Crystal record: BaCaSnAsP (Cmc21)

BaCaSnAsP was derived from BaCaCdAs2 (Cmc21; itself a constructed crystal) by replacing Cd by Sn, then replacing 50% of the As by P in an ordered pattern.

How was it computed?
HSE06: hybrid DFT (VASP), gave the structure
r2SCAN: meta-GGA DFT (VASP), relaxed for itself

Computing times, on virtual CPUs of a shared Intel Xeon server
Method | k-points | One run
HSE06 (VASP) | 3×2×3 | 3.8 min on 16 CPUs
r2SCAN (VASP) | 6×3×6 | 3.8 min on 4 CPUs
MS2 (VASP) | 6×3×6 | 11 min on 1 CPU
HSEsol (VASP) | 3×2×3 | 3.4 min on 16 CPUs
One run is the wall time to compute the 10-atom cell from scratch, at fixed geometry with those k-points, plus any analysis of its bands, orbitals and charges, which differs between methods. Semilocal runs correct the energies, forces and stresses of HSE06 (VASP) for a coarse k-mesh, and a single run's time leaves them out.

The formation energy's elemental references include orthorhombic P. The HSE06 k-mesh is coarse, which can put its gap about 0.1 eV off.

What does the calculation predict?
Band gap (eV): HSE06 gives 1.09, r2SCAN gives 0.72
Formation energy (eV/atom): HSE06 gives −0.929, r2SCAN gives −1.002
Volume per atom (Å³): HSE06 gives 29.53, r2SCAN gives 29.65

In HSE06 the gap is indirect; the valence edge is mainly As p. Local-orbital LDA in the program SIESTA disagrees on the band gap, giving 0.30 eV. PBEsol in the program VASP disagrees on the band gap, giving 0.40 eV.

What is known of its stability?
At 0 K, the machine-learned potential MACE-MPA-0 finds no imaginary vibration in a supercell of 80 atoms. Its HSE06 energy of mixing from BaCaSnAs2 and BaCaSnP2 in the Cmc21 structure is +12 meV/atom.

Where are the atoms?
The crystal is orthorhombic (Cmc21). Its primitive cell in JSON:
{"lattice_angstrom": [[4.0644, 0.0, 0.0], [0.0, 0.0, 8.2319], [2.0322, -8.8247, 0.0]], "species": ["Ca", "Ca", "P", "P", "As", "As", "Sn", "Sn", "Ba", "Ba"], "fractional": [[0.0251, 0.8366, 0.9498], [0.9749, 0.3366, 0.0502], [0.1769, 0.9511, 0.6463], [0.8231, 0.4511, 0.3537], [0.4722, 0.0691, 0.0556], [0.5278, 0.5691, 0.9444], [0.377, 0.6307, 0.2459], [0.623, 0.1307, 0.7541], [0.1812, 0.5156, 0.6376], [0.8188, 0.0156, 0.3624]]}